Relaxed structures from a DFT study of interstitial H in amorphous In-Ga-Zn oxide (In:Ga:Zn = 5:1:3)

They can include metastable forms and reference structures, such as a clean host or a free molecule. Learned potentials proposed many of the starting structures, and made any amorphous part.

A periodic cell (Ga8HIn40O96Zn24, charge +1), relaxed in HSE06:
169
Lattice="12.8931 0 0 0 12.8931 0 0 0 12.8931" pbc="T T T"
In 0.991 10.559 0.04
O 3.865 4.025 0.051
In 9.77 8.43 0.066
In 5.735 10.253 0.176
In 6.381 6.839 0.314
O 11.45 1.409 0.388
O 1.401 2.576 0.547
Zn 2.742 5.596 0.493
O 4.71 11.975 0.634
O 8.794 12.542 0.588
Zn 0.221 4.121 0.693
O 4.271 6.897 0.74
O 1.919 12.285 0.797
O 5.997 1.945 1.029
O 8.23 7.278 1.137
Zn 7.946 1.377 1.216
O 6.956 4.828 1.24
O 0.136 9.192 1.197
In 3.302 2.348 1.329
O 9.352 2.801 1.302
In 9.131 4.964 1.363
O 1.035 5.73 1.416
O 7.234 10.166 1.585
Zn 0.914 7.574 1.804
O 4.565 9.588 1.848
O 10.523 6.381 2.045
O 9.972 9.38 2.053
In 8.864 11.28 2.241
In 3.627 11.845 2.333
In 11.047 1.83 2.436
Ga 4.208 7.842 2.38
O 12.142 3.763 2.451
Zn 11.8 9.431 2.659
O 3.791 0.98 2.81
O 2.659 3.641 2.88
O 2.472 7.841 2.938
Zn 5.59 1.602 3.043
O 7.379 0.933 3.092
O 5.43 6.647 3.123
In 9.085 7.593 3.133
O 10.122 12.785 3.145
O 0.104 1.248 3.205
In 6.61 4.99 3.293
In 12.016 5.711 3.289
In 6.209 9.851 3.384
O 8.624 5.316 3.499
O 12.519 7.772 3.495
In 0.865 3.165 3.683
O 2.296 11.229 3.853
O 5.507 3.394 3.964
O 5.21 11.634 3.967
Zn 3.751 4.267 4.224
O 8.146 10.891 4.217
O 12.074 10.866 4.155
Ga 8.517 1.546 4.319
O 10.126 2.432 4.252
O 7.365 8.23 4.285
O 4.598 8.77 4.312
Zn 2.733 9.373 4.266
In 0.603 12.568 4.371
O 0.872 5.313 4.545
Zn 2.113 6.751 4.519
Ga 5.413 7.215 4.991
O 10.118 8.162 5.02
In 9.409 4.242 5.129
H 12.294 10.563 5.073
In 10.171 12.06 5.096
O 11.203 5.221 5.217
O 3.797 6.058 5.245
Zn 6.748 12.154 5.263
In 3.713 12.077 5.431
O 7.823 2.92 5.468
O 6.522 5.62 5.462
In 12.296 8.292 5.464
O 1.56 8.391 5.536
O 8.433 0.29 5.695
O 2.021 0.31 5.756
O 0.727 2.961 5.814
In 8.365 9.356 5.785
O 11.945 0.033 5.946
O 3.729 3.516 6.11
In 5.93 3.626 6.127
O 5.241 0.29 6.25
Zn 2.428 2.085 6.459
In 0.16 5.105 6.548
Zn 10.103 6.761 6.462
O 3.644 10.331 6.598
O 5.695 7.94 6.741
O 12.558 10.025 6.654
O 6.786 10.648 6.728
O 9.599 10.838 6.705
In 12.065 2.026 6.76
Ga 3.565 5.228 6.912
O 9.02 5.23 7.019
Zn 8.223 1.666 7.105
O 12.014 6.969 7.07
In 1.758 9.554 7.232
In 7.15 6.452 7.317
Ga 5.269 9.668 7.256
O 10.131 2.223 7.441
O 8.655 8.006 7.437
O 1.969 5.684 7.595
Zn 12.671 12.059 7.633
O 6.357 2.376 7.729
O 5.215 5.118 7.76
Ga 5.007 1.073 7.884
Zn 10.946 10.126 7.851
Zn 8.095 11.623 7.985
O 12.205 3.949 8.09
O 3.229 1.505 8.16
O 12.864 1.074 8.452
O 1.393 11.294 8.474
In 10.036 4.031 8.589
O 8.427 0.547 8.737
O 2.132 8.454 8.915
Zn 11.631 7.235 8.951
O 5.071 9.812 9.106
O 11.29 11.701 9.053
In 1.907 0.338 9.221
In 10.512 0.747 9.259
O 10.809 8.929 9.318
O 5.705 0.428 9.429
O 6.94 6.842 9.355
O 8.103 3.949 9.489
In 8.729 8.625 9.486
O 8.111 10.569 9.611
In 2.088 6.36 9.672
In 7.053 2.076 9.818
In 5.4 5.19 9.827
O 10.358 5.806 9.762
In 0.117 3.271 10.008
Zn 5.504 8.16 9.995
Zn 5.327 11.539 9.959
O 2.03 4.233 10.09
In 2.27 10.08 10.129
O 10.875 2.659 10.168
O 0.046 6.586 10.152
O 4.097 6.741 10.206
O 3.229 11.959 10.33
O 5.221 3.248 10.542
In 8.369 5.684 10.704
Zn 11.508 10.493 10.662
O 1.31 1.608 10.806
O 0.329 9.539 11.1
O 9.805 0.373 11.18
In 3.154 2.915 11.174
O 8.681 7.691 11.307
Ga 11.257 5.624 11.441
In 8.461 11.675 11.377
O 6.497 5.442 11.646
Ga 0.249 7.752 11.613
O 6.408 11.776 11.647
O 7.678 2.248 11.823
O 12.379 4.244 11.802
O 1.931 7.071 11.96
O 5.675 8.502 11.96
O 10.035 10.361 12.027
In 9.867 2.486 12.061
Zn 3.621 8.052 12.139
O 2.91 9.906 12.121
O 9.663 4.784 12.2
O 12.512 11.969 12.164
Zn 3.271 12.317 12.214
O 3.837 1.327 12.305
O 11.48 7.275 12.294
Zn 5.684 0.525 12.616
In 6.065 3.584 12.621
In 0.547 0.881 12.743
Zn 10.719 12.47 12.778

A periodic cell (Ga8HIn40O96Zn24, charge -1), relaxed in r2SCAN:
169
Lattice="12.8931 0 0 0 12.8931 0 0 0 12.8931" pbc="T T T"
O 3.934 4.038 0.011
In 9.7 8.395 0.096
In 5.771 10.264 0.143
In 0.824 10.669 0.15
Zn 10.775 12.353 0.153
Zn 2.787 5.622 0.328
In 6.368 6.846 0.253
O 11.549 1.384 0.368
O 1.455 2.622 0.472
O 8.759 12.531 0.609
Zn 0.226 4.12 0.681
O 4.269 6.901 0.717
O 4.752 11.975 0.662
O 0.285 8.789 0.773
O 1.955 12.337 0.82
O 6.024 1.934 1.014
Zn 7.952 1.352 1.228
O 6.992 4.784 1.221
O 1.1 5.731 1.204
O 8.178 7.234 1.174
O 12.029 11.349 1.177
In 3.338 2.401 1.334
O 9.393 2.748 1.278
In 9.165 4.931 1.362
O 7.257 10.123 1.545
O 4.576 9.511 1.785
Zn 0.922 7.461 1.944
O 10.532 6.387 2.004
O 9.918 9.333 2.052
Zn 11.827 9.721 2.323
In 8.878 11.245 2.251
In 3.591 11.899 2.322
In 11.13 1.834 2.417
O 12.176 3.816 2.448
Ga 4.209 7.784 2.394
O 3.796 1.026 2.83
O 2.644 3.69 2.869
O 2.485 7.81 2.989
O 7.342 0.864 3.093
Zn 5.602 1.611 3.072
O 5.354 6.529 3.139
In 9.094 7.58 3.148
O 9.975 12.873 3.224
O 0.122 1.24 3.271
In 6.681 4.957 3.289
In 6.192 9.839 3.341
In 11.958 5.785 3.353
O 12.453 7.91 3.359
O 8.698 5.284 3.526
In 0.87 3.183 3.725
O 2.265 11.208 3.817
O 5.447 3.419 3.899
O 5.165 11.613 3.932
Ga 8.655 1.391 4.223
O 10.176 2.443 4.185
Zn 3.745 4.404 4.176
O 11.959 10.747 4.164
O 8.07 10.854 4.195
O 7.308 8.179 4.273
O 4.604 8.749 4.288
Zn 2.767 9.391 4.264
In 0.477 12.411 4.357
O 0.858 5.37 4.52
Zn 2.076 6.825 4.647
Ga 5.44 7.198 4.975
O 10.077 8.226 5.001
In 10.265 11.904 5.088
In 9.436 4.139 5.228
In 12.21 8.8 5.235
Zn 6.75 12.193 5.197
O 7.776 2.841 5.31
O 11.188 5.252 5.255
O 3.773 6.103 5.298
O 6.527 5.602 5.427
In 3.673 12.087 5.408
O 1.493 8.512 5.488
O 8.493 0.228 5.697
O 1.947 0.281 5.739
In 8.289 9.355 5.786
O 0.73 3.008 5.854
O 11.91 0.042 5.98
O 5.233 0.368 6.113
O 3.693 3.526 6.063
In 5.919 3.578 6.051
Zn 2.431 2.062 6.383
Zn 10.181 6.826 6.422
In 0.129 5.23 6.556
O 3.641 10.335 6.592
In 12.018 2.052 6.729
O 5.707 7.951 6.722
O 6.761 10.716 6.721
O 9.579 10.797 6.734
Ga 3.552 5.211 6.943
O 12.574 10.045 6.902
Zn 8.292 1.688 7.005
O 10.051 2.645 7.02
O 9.018 5.334 7.002
O 12.045 7.133 7.023
Ga 5.276 9.682 7.242
In 7.173 6.444 7.286
In 1.747 9.531 7.27
O 8.621 8.053 7.423
O 1.962 5.74 7.612
Zn 12.651 11.98 7.619
O 6.424 2.353 7.679
O 5.256 5.048 7.684
Ga 5.068 1.047 7.806
Zn 10.875 10.024 7.888
Zn 8.129 11.699 7.964
O 3.288 1.491 8.093
O 12.215 4.013 8.107
O 12.739 1.052 8.466
O 1.434 11.348 8.491
In 10.002 4.087 8.558
O 8.654 0.643 8.69
Zn 11.694 7.235 8.926
O 2.148 8.5 8.988
O 5.132 9.779 9.092
O 11.318 11.573 9.11
O 5.893 0.307 9.247
In 1.952 0.357 9.192
O 6.96 6.868 9.334
O 10.676 8.822 9.347
In 10.69 0.635 9.391
O 8.016 4.019 9.442
In 8.561 8.624 9.486
O 8.141 10.649 9.6
In 5.505 5.08 9.742
O 10.351 5.825 9.744
In 2.069 6.429 9.744
In 7.138 2.042 9.759
Zn 5.356 11.508 9.93
In 0.134 3.333 9.968
O 4.146 6.591 10.012
Zn 5.368 8.082 9.952
O 10.817 2.648 10.076
O 2.038 4.306 10.138
In 2.166 10.161 10.192
O 12.888 6.65 10.301
O 3.327 11.983 10.301
O 5.269 3.142 10.506
Zn 11.337 10.249 10.605
O 1.372 1.698 10.698
In 8.394 5.709 10.722
O 0.241 9.678 11.135
In 3.181 2.927 11.161
O 10.032 0.267 11.323
Ga 11.327 5.671 11.39
O 8.521 7.729 11.362
In 8.505 11.706 11.414
O 6.494 5.415 11.617
O 6.422 11.815 11.622
H 0.248 12.317 11.652
O 7.762 2.191 11.772
O 12.305 4.169 11.797
O 2.026 7.192 11.848
Ga 0.249 7.88 11.903
O 5.578 8.522 11.906
O 9.998 10.312 12.029
In 9.961 2.479 12.06
O 9.681 4.777 12.183
O 2.825 10.074 12.192
Zn 3.291 12.247 12.218
O 3.833 1.303 12.306
O 11.376 7.294 12.278
Zn 3.566 8.272 12.334
Zn 5.68 0.524 12.608
In 6.128 3.55 12.584
In 0.636 0.904 12.687

A periodic cell (Ga8HIn40O96Zn24, charge -1), relaxed in HSE06:
169
Lattice="12.8931 0 0 0 12.8931 0 0 0 12.8931" pbc="T T T"
O 3.938 4.022 0.014
In 9.679 8.395 0.075
In 6.376 6.848 0.22
In 5.783 10.259 0.162
In 0.821 10.669 0.154
Zn 10.763 12.375 0.16
Zn 2.799 5.634 0.294
O 11.549 1.39 0.37
O 1.43 2.618 0.468
O 8.765 12.516 0.618
Zn 0.223 4.133 0.694
O 4.296 6.886 0.711
O 4.72 11.94 0.66
O 0.295 8.796 0.785
O 1.931 12.345 0.82
O 6.068 1.927 0.978
O 12.023 11.344 1.142
Zn 7.979 1.347 1.232
O 6.989 4.794 1.223
O 1.124 5.732 1.189
O 8.166 7.253 1.153
In 3.293 2.428 1.326
O 9.408 2.759 1.254
In 9.151 4.927 1.363
O 7.25 10.146 1.561
O 4.615 9.455 1.776
Zn 0.922 7.45 1.947
O 10.509 6.365 2.032
O 9.91 9.332 2.037
Zn 11.819 9.725 2.301
In 8.869 11.243 2.264
In 3.581 11.954 2.327
In 11.132 1.85 2.414
Ga 4.217 7.753 2.393
O 12.179 3.828 2.469
O 3.822 1.064 2.779
O 2.624 3.668 2.905
Zn 5.622 1.661 3.033
O 2.494 7.797 2.986
O 7.348 0.885 3.091
In 9.092 7.59 3.131
O 5.312 6.496 3.182
O 9.976 12.858 3.228
O 0.103 1.252 3.288
In 6.679 4.981 3.292
In 6.182 9.831 3.343
In 11.933 5.781 3.385
O 12.456 7.882 3.37
O 8.682 5.274 3.529
In 0.85 3.19 3.75
O 2.268 11.214 3.792
O 5.47 3.438 3.911
O 5.139 11.606 3.92
O 10.142 2.458 4.146
Ga 8.648 1.392 4.229
Zn 3.753 4.391 4.186
O 7.331 8.183 4.248
Zn 2.768 9.39 4.228
O 11.978 10.756 4.152
O 8.04 10.853 4.188
O 4.609 8.745 4.295
In 0.489 12.421 4.348
O 0.838 5.37 4.549
Zn 2.056 6.831 4.651
Ga 5.392 7.181 5.004
O 10.092 8.225 4.992
In 10.289 11.924 5.086
In 9.429 4.136 5.228
In 12.218 8.819 5.214
Zn 6.753 12.175 5.209
O 7.782 2.841 5.34
O 11.181 5.231 5.268
O 3.743 6.097 5.323
O 6.514 5.607 5.448
In 3.682 12.057 5.418
O 1.495 8.535 5.479
O 8.507 0.226 5.693
O 1.977 0.276 5.693
In 8.3 9.352 5.763
O 0.729 2.994 5.866
O 11.929 0.046 5.97
O 3.711 3.515 6.07
In 5.93 3.591 6.067
O 5.234 0.312 6.151
Zn 2.444 2.049 6.376
Zn 10.193 6.819 6.406
In 0.128 5.224 6.577
O 3.646 10.325 6.605
O 5.704 7.945 6.725
O 6.78 10.694 6.715
O 9.597 10.789 6.696
In 12.04 2.04 6.759
O 12.582 10.033 6.892
Zn 8.313 1.689 7.006
O 10.085 2.652 7.013
Ga 3.544 5.191 6.956
O 9.023 5.336 7
O 12.048 7.109 7.033
Ga 5.291 9.679 7.243
In 7.185 6.454 7.28
In 1.751 9.532 7.266
O 8.608 8.067 7.416
O 1.96 5.713 7.64
Zn 12.644 11.971 7.625
O 6.415 2.345 7.677
O 5.241 5.038 7.7
Ga 5.067 1.039 7.819
Zn 10.88 10.017 7.872
Zn 8.166 11.682 7.956
O 3.28 1.461 8.09
O 12.24 4.002 8.133
O 12.726 1.014 8.467
O 1.433 11.351 8.489
In 10.027 4.079 8.555
O 8.667 0.646 8.681
Zn 11.697 7.226 8.935
O 2.137 8.52 8.988
O 5.168 9.789 9.086
O 11.295 11.569 9.101
In 1.944 0.355 9.2
O 5.881 0.337 9.283
O 6.957 6.846 9.32
O 10.671 8.815 9.328
In 10.688 0.629 9.407
O 8.06 4.002 9.427
In 8.569 8.628 9.474
O 8.161 10.647 9.6
In 7.141 2.058 9.747
In 5.484 5.103 9.748
O 10.363 5.807 9.748
In 2.068 6.447 9.755
Zn 5.349 11.519 9.94
In 0.149 3.373 10.004
O 4.14 6.609 10.015
Zn 5.375 8.093 9.952
O 10.837 2.636 10.088
O 2.048 4.332 10.191
In 2.127 10.169 10.194
O 0.003 6.67 10.317
O 3.305 11.975 10.301
O 5.269 3.168 10.506
Zn 11.314 10.24 10.596
O 1.377 1.722 10.678
In 8.396 5.693 10.697
O 0.222 9.689 11.148
In 3.196 2.924 11.158
O 10.012 0.261 11.322
O 8.531 7.708 11.327
Ga 11.308 5.686 11.408
In 8.499 11.698 11.419
O 6.505 5.409 11.606
O 6.424 11.797 11.641
H 0.282 12.34 11.614
O 7.779 2.228 11.738
O 12.294 4.194 11.807
O 2.032 7.217 11.85
Ga 0.248 7.889 11.912
O 5.584 8.532 11.911
In 9.952 2.492 12.045
O 9.962 10.288 12.01
O 9.669 4.795 12.187
O 2.792 10.078 12.183
Zn 3.267 12.239 12.219
O 3.814 1.303 12.31
O 11.372 7.306 12.291
Zn 3.572 8.291 12.357
Zn 5.647 0.507 12.624
In 6.142 3.551 12.578
In 0.626 0.908 12.675

A periodic cell (Ga8HIn40O96Zn24, charge -1), relaxed in r2SCAN:
169
Lattice="12.8931 0 0 0 12.8931 0 0 0 12.8931" pbc="T T T"
O 3.885 4.059 0.066
In 9.799 8.416 0.101
In 5.623 10.234 0.146
O 11.471 1.4 0.379
In 6.341 6.822 0.352
O 1.416 2.621 0.537
Zn 2.715 5.592 0.513
O 8.794 12.535 0.636
Zn 0.181 4.148 0.689
O 4.226 6.882 0.734
O 4.709 11.996 0.702
O 1.945 12.274 0.812
O 6.021 1.974 1.104
O 8.202 7.256 1.144
O 0.093 9.147 1.07
O 6.974 4.81 1.247
Zn 7.942 1.355 1.274
O 9.346 2.758 1.284
O 1.012 5.756 1.347
In 3.313 2.401 1.394
In 9.16 4.918 1.366
O 7.184 10.131 1.513
O 4.505 9.542 1.83
Zn 0.795 7.559 1.864
O 10.523 6.383 1.983
O 9.938 9.386 2.055
In 8.79 11.241 2.273
In 11.096 1.855 2.417
Ga 4.136 7.799 2.398
In 3.598 11.859 2.372
O 12.124 3.816 2.456
Zn 11.816 9.555 2.564
O 3.764 1.006 2.866
O 2.624 3.716 2.884
O 2.393 7.822 2.931
O 7.332 0.799 3.11
Zn 5.582 1.557 3.141
O 5.353 6.551 3.102
In 9.008 7.526 3.111
O 0.118 1.243 3.247
O 10.001 12.824 3.175
In 6.64 4.939 3.316
In 6.139 9.817 3.349
In 11.909 5.795 3.401
O 8.672 5.21 3.52
O 12.433 7.865 3.514
In 0.836 3.211 3.733
O 5.44 3.381 3.939
O 2.283 11.218 3.865
O 5.154 11.598 3.945
O 12.113 10.828 4.044
Ga 8.631 1.324 4.248
O 10.127 2.39 4.181
Zn 3.734 4.369 4.21
O 7.957 10.814 4.191
O 7.224 8.155 4.296
O 4.519 8.721 4.285
Zn 2.664 9.367 4.263
In 0.573 12.469 4.397
O 0.827 5.343 4.54
Zn 1.999 6.834 4.595
O 9.974 7.925 4.897
Ga 5.409 7.201 4.965
In 10.405 11.949 5.036
In 9.404 4.076 5.238
O 11.185 5.127 5.287
O 3.729 6.097 5.256
Zn 6.785 12.111 5.269
O 7.755 2.747 5.384
O 6.477 5.572 5.449
In 12.027 8.866 5.385
In 3.707 12.057 5.439
O 1.42 8.486 5.489
O 8.595 0.141 5.707
O 2.008 0.284 5.8
In 8.325 9.318 5.759
O 0.779 2.989 5.86
O 11.993 0.066 6.037
O 5.292 0.377 6.059
O 3.712 3.525 6.102
In 5.912 3.553 6.102
O 10.213 10.197 6.057
Zn 2.46 2.063 6.45
Zn 10.132 6.716 6.392
In 0.11 5.251 6.568
O 3.623 10.315 6.61
In 12.062 2.093 6.771
O 5.623 7.897 6.756
O 6.746 10.618 6.771
Ga 3.556 5.236 6.915
Zn 8.334 1.624 7.011
O 10.08 2.637 7.029
O 8.946 5.286 7.002
O 11.97 7.155 6.981
O 12.648 10.093 7.003
In 7.137 6.453 7.312
In 1.732 9.475 7.265
Ga 5.226 9.632 7.27
O 8.599 8.055 7.452
O 1.96 5.729 7.595
Zn 12.79 11.986 7.646
Ga 5.115 0.964 7.785
O 6.358 2.357 7.759
O 5.215 5.1 7.754
Zn 10.699 10.356 7.915
H 9.238 11.422 7.876
O 3.363 1.43 8.139
O 12.2 4.04 8.112
Zn 7.714 11.81 8.311
O 12.861 1.21 8.532
In 9.998 4.107 8.56
O 1.562 11.344 8.553
O 8.6 0.917 8.797
Zn 11.602 7.389 8.867
O 2.2 8.407 8.946
O 6.094 12.879 8.982
O 4.887 9.75 9.144
O 11.478 11.726 9.156
In 1.992 0.355 9.251
O 10.709 9.037 9.347
In 10.615 0.682 9.379
O 6.932 6.891 9.37
O 8.023 4.101 9.464
In 8.628 8.68 9.493
O 10.332 5.877 9.728
In 2.07 6.342 9.685
In 7.149 2.166 9.778
In 5.456 5.133 9.812
In 0.122 3.213 9.939
O 7.756 10.518 9.871
O 2.04 4.2 10.045
Zn 5.472 8.11 9.987
Zn 5.399 11.436 10.03
O 10.82 2.673 10.11
O 12.873 6.633 10.1
In 2.52 10.092 10.072
O 4.11 6.659 10.231
O 3.418 12.036 10.384
O 5.242 3.164 10.54
In 8.385 5.76 10.748
Zn 11.567 10.448 10.687
O 1.368 1.584 10.841
O 0.418 9.552 11.052
In 3.141 2.94 11.229
O 9.803 0.335 11.252
Ga 11.316 5.641 11.349
O 8.663 7.753 11.35
In 8.427 11.633 11.536
Ga 0.252 7.783 11.594
O 6.492 5.436 11.658
O 6.356 11.899 11.708
O 7.683 2.26 11.815
O 12.395 4.22 11.752
O 1.922 7.039 11.885
O 5.656 8.469 11.943
In 9.868 2.484 12.055
Zn 3.62 7.98 12.088
O 3.025 9.892 12.11
O 10.1 10.386 12.082
O 9.702 4.777 12.178
O 12.552 11.967 12.188
O 11.489 7.272 12.266
Zn 3.306 12.375 12.252
O 3.867 1.369 12.381
In 6.082 3.571 12.63
Zn 5.703 0.554 12.729
In 0.583 0.879 12.78
Zn 10.754 12.418 12.813
In 1.064 10.532 12.885

A periodic cell (Ga8HIn40O96Zn24, charge -1), relaxed in HSE06:
169
Lattice="12.8931 0 0 0 12.8931 0 0 0 12.8931" pbc="T T T"
In 0.998 10.561 0.033
O 3.9 4.035 0.059
In 9.777 8.423 0.086
In 5.683 10.235 0.166
In 6.352 6.829 0.299
O 11.474 1.426 0.388
O 1.396 2.626 0.533
Zn 2.746 5.603 0.454
O 8.802 12.521 0.643
Zn 0.181 4.166 0.705
O 4.256 6.87 0.733
O 4.684 11.95 0.697
O 1.915 12.294 0.818
O 6.068 1.958 1.057
O 8.185 7.279 1.133
O 0.106 9.138 1.098
O 6.972 4.827 1.243
Zn 7.975 1.351 1.274
O 9.361 2.775 1.267
O 1.051 5.77 1.29
In 3.272 2.427 1.383
In 9.148 4.917 1.368
O 7.209 10.15 1.529
O 4.577 9.466 1.806
Zn 0.807 7.542 1.893
O 10.505 6.364 2.007
O 9.938 9.38 2.045
In 8.806 11.24 2.287
In 11.11 1.879 2.42
Ga 4.155 7.765 2.412
In 3.589 11.917 2.372
O 12.138 3.838 2.483
Zn 11.811 9.531 2.581
O 3.797 1.043 2.811
O 2.615 3.695 2.92
O 2.413 7.811 2.942
O 7.345 0.82 3.105
Zn 5.609 1.606 3.099
In 9.005 7.534 3.097
O 5.299 6.494 3.155
O 10.012 12.812 3.182
O 0.107 1.261 3.273
In 6.648 4.957 3.317
In 6.138 9.811 3.345
In 11.873 5.795 3.444
O 8.665 5.2 3.523
O 12.435 7.846 3.536
In 0.828 3.225 3.762
O 2.287 11.225 3.833
O 5.47 3.398 3.945
O 5.13 11.587 3.919
O 12.128 10.829 4.048
O 10.103 2.409 4.146
Ga 8.637 1.322 4.247
Zn 3.757 4.374 4.211
Zn 2.674 9.37 4.243
O 7.944 10.807 4.183
O 7.237 8.152 4.264
O 4.532 8.716 4.286
In 0.578 12.473 4.387
O 0.805 5.351 4.566
Zn 1.988 6.841 4.618
O 9.981 7.919 4.88
Ga 5.381 7.183 4.986
In 10.425 11.95 5.039
In 9.399 4.071 5.242
O 11.178 5.109 5.307
O 3.708 6.092 5.287
Zn 6.795 12.097 5.271
O 7.767 2.741 5.413
In 12.037 8.87 5.397
In 3.719 12.034 5.433
O 6.481 5.569 5.463
O 1.43 8.512 5.492
O 8.616 0.139 5.691
O 2.04 0.284 5.744
In 8.33 9.306 5.734
O 0.783 2.982 5.874
O 12.005 0.066 6.024
O 10.212 10.193 6.033
O 5.296 0.333 6.07
O 3.736 3.516 6.104
In 5.93 3.557 6.114
Zn 2.483 2.049 6.434
Zn 10.136 6.714 6.379
In 0.112 5.244 6.59
O 3.627 10.311 6.609
O 6.752 10.588 6.744
In 12.089 2.076 6.794
O 5.626 7.885 6.751
Ga 3.559 5.214 6.93
Zn 8.375 1.61 7.007
O 10.12 2.644 7.021
O 8.955 5.285 7.001
O 11.974 7.139 6.982
O 12.648 10.082 7.011
In 7.146 6.454 7.307
In 1.739 9.493 7.265
Ga 5.233 9.619 7.263
O 8.586 8.062 7.438
O 1.966 5.703 7.619
Zn 12.756 11.978 7.664
Ga 5.125 0.942 7.786
O 6.34 2.348 7.767
O 5.225 5.081 7.753
H 9.229 11.488 7.816
Zn 10.658 10.354 7.906
O 3.366 1.395 8.131
O 12.224 4.028 8.135
Zn 7.69 11.758 8.304
O 12.854 1.164 8.527
In 10.022 4.103 8.552
O 1.538 11.354 8.558
O 8.617 0.964 8.805
Zn 11.611 7.385 8.871
O 2.187 8.441 8.955
O 6.098 12.847 8.972
O 4.942 9.74 9.12
In 1.983 0.36 9.247
O 11.431 11.722 9.16
O 10.681 9.021 9.325
In 10.605 0.682 9.401
O 8.054 4.11 9.44
O 6.938 6.884 9.358
In 8.61 8.661 9.485
O 10.347 5.862 9.731
In 2.079 6.357 9.692
In 7.173 2.197 9.759
In 5.462 5.121 9.799
O 7.814 10.513 9.875
In 0.128 3.245 9.975
Zn 5.431 8.089 9.976
Zn 5.349 11.436 10.026
O 10.842 2.667 10.119
O 2.04 4.211 10.097
O 12.891 6.651 10.112
In 2.391 10.108 10.11
O 4.113 6.621 10.178
O 3.378 12.015 10.379
O 5.253 3.165 10.54
In 8.391 5.75 10.727
Zn 11.506 10.42 10.671
O 1.361 1.594 10.827
O 0.368 9.567 11.079
In 3.164 2.928 11.22
O 9.785 0.345 11.261
O 8.66 7.735 11.336
Ga 11.299 5.655 11.367
In 8.426 11.64 11.535
O 6.503 5.427 11.639
Ga 0.254 7.788 11.606
O 6.353 11.874 11.711
O 7.714 2.313 11.777
O 12.377 4.24 11.765
O 1.951 7.098 11.863
O 5.624 8.488 11.937
In 9.874 2.509 12.049
O 2.932 9.945 12.13
O 10.073 10.374 12.08
O 9.691 4.798 12.184
Zn 3.602 8.081 12.191
O 12.533 11.995 12.212
O 11.482 7.288 12.269
Zn 3.281 12.337 12.256
O 3.837 1.351 12.381
In 6.108 3.57 12.623
Zn 5.659 0.529 12.733
In 0.575 0.896 12.77
Zn 10.74 12.452 12.822
